Relaxed structures from a DFT study of the reaction CBr4(g) → CBr3* + Br* (dissociative adsorption; CBr3 goes to the As atom and Br to the Ga atom) at the two atoms of one dimer (bare Ga and bare As) on clean GaAs(001)-c(4×4)α

They can include metastable forms and reference structures, such as a clean host or a free molecule. Learned potentials proposed many of the starting structures, and made any amorphous part.

A slab (As35Br4CGa27H12), relaxed in r2SCAN+rVV10 with the first 28 atoms held:
79
Lattice="11.2954 0 0 0 11.2954 0 0 0 27.5" pbc="T T F"
H 0.589 0.589 6
H 6.237 0.589 6
H 2.235 2.235 6
H 7.882 2.235 6
H 5.058 5.058 6
H 10.706 5.058 6
H 0.589 6.237 6
H 6.237 6.237 6
H 2.235 7.882 6
H 7.882 7.882 6
H 5.058 10.706 6
H 10.706 10.706 6
As 1.412 1.412 6.994
As 7.06 1.412 6.994
As 4.236 4.236 6.994
As 9.883 4.236 6.994
As 1.412 7.06 6.994
As 7.06 7.06 6.994
As 4.236 9.883 6.994
As 9.883 9.883 6.994
Ga 2.824 0 8.406
Ga 8.472 0 8.406
Ga 0 2.824 8.406
Ga 5.648 2.824 8.406
Ga 2.824 5.648 8.406
Ga 8.472 5.648 8.406
Ga 0 8.472 8.406
Ga 5.648 8.472 8.406
As 9.875 1.436 9.817
As 4.232 1.462 9.816
As 1.459 4.233 9.822
As 7.096 4.203 9.812
As 4.204 7.098 9.817
As 9.886 7.106 9.817
As 1.436 9.875 9.814
As 7.106 9.886 9.824
Ga 0.026 0.023 11.222
Ga 5.695 0.058 11.203
Ga 5.623 5.619 11.168
Ga 0.049 5.699 11.205
Ga 2.904 2.9 11.273
Ga 8.549 2.879 11.262
Ga 2.879 8.557 11.265
Ga 8.605 8.597 11.257
As 7.102 7.082 12.443
As 1.461 1.456 12.596
As 10.01 4.241 12.632
As 4.234 10.033 12.63
As 7.127 1.454 12.666
As 1.447 7.13 12.661
As 4.278 4.27 12.752
As 9.973 9.969 12.769
Ga 8.474 5.664 13.839
Ga 5.669 8.48 13.785
Ga 2.829 0.152 14.138
Ga 5.637 2.73 14.134
Ga 0.14 2.834 14.106
Ga 2.728 5.633 14.113
Ga 8.657 0.244 14.174
Ga 0.252 8.662 14.181
As 9.843 7.106 15.292
As 7.098 9.839 15.261
As 4.317 7.153 15.354
As 7.133 4.316 15.454
As 1.467 4.211 15.65
As 10.182 1.388 15.709
As 4.221 1.478 15.68
As 1.393 10.172 15.731
Ga 9.318 3.558 16.149
Ga 3.574 9.304 16.153
Ga 6.413 6.465 16.315
As 10.9 5.397 16.778
As 8.16 8.18 16.812
As 5.406 10.888 16.765
Br 5.404 5.368 18.647
Br 2.298 6.272 18.623
Br 4.602 8.445 19.09
C 4.022 6.611 19.446
Br 3.973 6.269 21.342
